Computed properties of Sr2CaNSb (Imma)

Sr2CaNSb was modelled from Sr2CaNAs (Imma; itself a constructed crystal) by replacing As by Sb.

Method
We optimised the atoms and lattice with plane-wave PBEsol in VASP, keeping the symmetry. We then ran the hybrid HSE06 (VASP) on the result. For comparison we relaxed it with the machine-learned potential SevenNet-0+D3(BJ).

Computing times, on virtual CPUs of a shared Intel Xeon server
Method | k-points | One run
PBEsol (VASP) | 5×5×5 | 5.1 min on 1 CPU
r2SCAN (VASP) | 5×5×5 | 2.6 min on 4 CPUs
HSE06 (VASP) | 3×3×3 | 8.9 min on 8 CPUs
SevenNet-0+D3(BJ) | n/a | under 1 s on 1 CPU
One run is the wall time to compute the 10-atom cell from scratch, at fixed geometry with those k-points, plus any analysis of its bands, orbitals and charges, which differs between methods. Semilocal runs correct the energies, forces and stresses of HSE06 (VASP) for a coarse k-mesh, and a single run's time leaves them out.

The relaxed crystal lies within 0.1 Å of the higher symmetry P4/mmm. In a test of crystals so near a higher symmetry, about one in twenty had stopped over 1 meV per atom short of its minimum. Spin-orbit coupling is left out of the properties listed below, though the crystal holds Sb. The HSE06 k-mesh is coarse, which can put its gap about 0.1 eV off.

Properties
Property | Method and value
Band gap (eV) | PBEsol gives 0.05, HSE06 gives 0.76
Formation energy (eV/atom) | PBEsol gives −1.045, SevenNet-0+D3(BJ) gives −1.064
Volume per atom (Å³) | PBEsol gives 25.59, SevenNet-0+D3(BJ) gives 25.61
Bulk modulus (GPa) | PBEsol gives 54
Harmonic-mean electron mass (m_e) | HSE06 gives 0.168

The PBEsol gap is so narrow that the bands may be crossed or inverted. Local-orbital BLYP+D3 in the program SIESTA disagrees on the formation energy, giving −1.356 eV/atom.

Stability
At 0 K, PBEsol finds no imaginary vibration at the zone centre, though SevenNet-0+D3(BJ) finds a vibration that is very soft or unstable.

Structure
The crystal is orthorhombic (Imma). Its primitive cell in extended XYZ format, in Å:
10
Lattice="-3.636 4.84 3.6358 3.636 -4.84 3.6358 3.636 4.84 -3.6358" pbc="T T T"
N 0 4.84 0
N 0 0 0
Ca 3.636 2.42 3.619
Ca 0 2.42 0.017
Sb 3.636 2.42 0.007
Sb 0 2.42 3.629
Sr 1.818 4.849 1.818
Sr 1.818 -0.009 1.818
Sr 1.818 4.831 -1.818
Sr -1.818 4.849 1.818